Relaxed surfaces of SnWO4 (Pnna)

Miller indices refer to the conventional cell with roughly a = 5.6 Å, b = 11.7 Å, c = 5.0 Å. A slab's termination, or an adsorbate's site, needn't be the most stable one. Unless it was free, the lattice is the bulk crystal's, which may come from another functional.

A (010) slab (16 O, 4 Sn and 4 W atoms), relaxed in r2SCAN with the first 10 atoms held:
24
Lattice="5.0173 0 0 0 5.6289 0 0 0 25.2262" pbc="T T F"
W 3.763 0.909 10.299
W 1.254 3.723 10.299
O 5.012 2.076 10.842
O 0.005 4.89 10.842
O 3.017 0.543 11.999
O 2.001 3.357 11.999
Sn 1.439 1.407 13.228
Sn 3.578 4.222 13.228
O 3.017 2.272 14.456
O 2.001 5.086 14.456
Sn 1.265 1.634 7.71
Sn 3.753 4.449 7.71
O 4.572 0.634 8.429
O 0.446 3.449 8.429
O 2.43 2.114 9.499
O 2.587 4.928 9.499
O 0.148 1.007 15.547
O 4.869 3.822 15.547
W 3.809 2.09 16.361
W 1.208 4.904 16.361
O 2.612 0.75 16.687
O 2.405 3.565 16.687
O 4.544 2.334 17.88
O 0.473 5.148 17.88
